Relaxed surfaces of Bi3Te4 (R-3m)

Miller indices refer to the conventional cell with roughly a = 4.6 Å, c = 40.7 Å. A slab's termination, or an adsorbate's site, needn't be the most stable one. Unless it was free, the lattice is the bulk crystal's, which may come from another functional.

A (0001) slab (3 Bi and 4 Te atoms), relaxed in RPBE:
7
Lattice="4.5924 0 0 -2.2962 3.9771 0 0 0 25.2077" pbc="T T F"
Te 0 0 7.047
Bi 0 2.651 8.617
Te 2.296 1.326 10.784
Bi 0 0 12.604
Te 0 2.651 14.424
Bi 2.296 1.326 16.59
Te 0 0 18.161

A (0001) slab with CO added as an adsorbate (9 Bi, 1 C, 1 O and 12 Te atoms), relaxed in RPBE with the first 15 atoms held:
23
Lattice="0 7.9543 0 -6.8886 3.9771 0 0 0 25.2077" pbc="T T F"
Te 0 0 5.797
Te -2.296 3.977 5.797
Te -4.592 7.954 5.797
Bi -4.592 2.651 7.367
Bi 0 2.651 7.367
Bi -2.296 6.629 7.367
Te -2.296 1.326 9.534
Te -4.592 5.303 9.534
Te 0 5.303 9.534
Bi 0 0 11.354
Bi -2.296 3.977 11.354
Bi -4.592 7.954 11.354
Te -4.592 2.651 13.174
Te 0 2.651 13.174
Te -2.296 6.629 13.174
Bi -4.592 5.304 15.329
Bi -6.887 9.279 15.33
Bi -2.298 9.279 15.33
Te 0 0 16.902
Te -2.296 3.977 16.902
Te -4.592 7.954 16.905
O -4.64 5.506 21.043
C -4.53 4.424 21.386

A (0001) slab with CO2H added as an adsorbate (9 Bi, 1 C, 1 H, 2 O and 12 Te atoms), relaxed in RPBE with the first 15 atoms held:
25
Lattice="0 7.9543 0 -6.8886 3.9771 0 0 0 25.2077" pbc="T T F"
Te 0 0 5.797
Te -2.296 3.977 5.797
Te -4.592 7.954 5.797
Bi -4.592 2.651 7.367
Bi 0 2.651 7.367
Bi -2.296 6.629 7.367
Te -2.296 1.326 9.534
Te -4.592 5.303 9.534
Te 0 5.303 9.534
Bi 0 0 11.354
Bi -2.296 3.977 11.354
Bi -4.592 7.954 11.354
Te -4.592 2.651 13.174
Te 0 2.651 13.174
Te -2.296 6.629 13.174
Bi -2.279 1.334 15.328
Bi -6.873 9.291 15.328
Bi -4.593 5.302 16.833
Te -1.867 3.728 17.148
Te -0.396 7.726 17.15
Te -4.594 8.45 17.148
C -4.595 5.301 19.237
O -3.48 5.945 19.695
O -5.436 4.816 19.959
H -3.516 5.924 20.677

A (0001) slab (9 Bi and 12 Te atoms), relaxed in RPBE with the first 15 atoms held:
21
Lattice="0 7.9543 0 -6.8886 3.9771 0 0 0 25.2077" pbc="T T F"
Te 0 0 5.797
Te -2.296 3.977 5.797
Te -4.592 7.954 5.797
Bi -4.592 2.651 7.367
Bi 0 2.651 7.367
Bi -2.296 6.629 7.367
Te -2.296 1.326 9.534
Te -4.592 5.303 9.534
Te 0 5.303 9.534
Bi 0 0 11.354
Bi -2.296 3.977 11.354
Bi -4.592 7.954 11.354
Te -4.592 2.651 13.174
Te 0 2.651 13.174
Te -2.296 6.629 13.174
Bi -4.593 5.303 15.333
Bi -0.004 5.302 15.329
Bi -2.299 9.277 15.329
Te -2.295 3.974 16.9
Te -4.595 7.957 16.9
Te -0.003 7.952 16.9
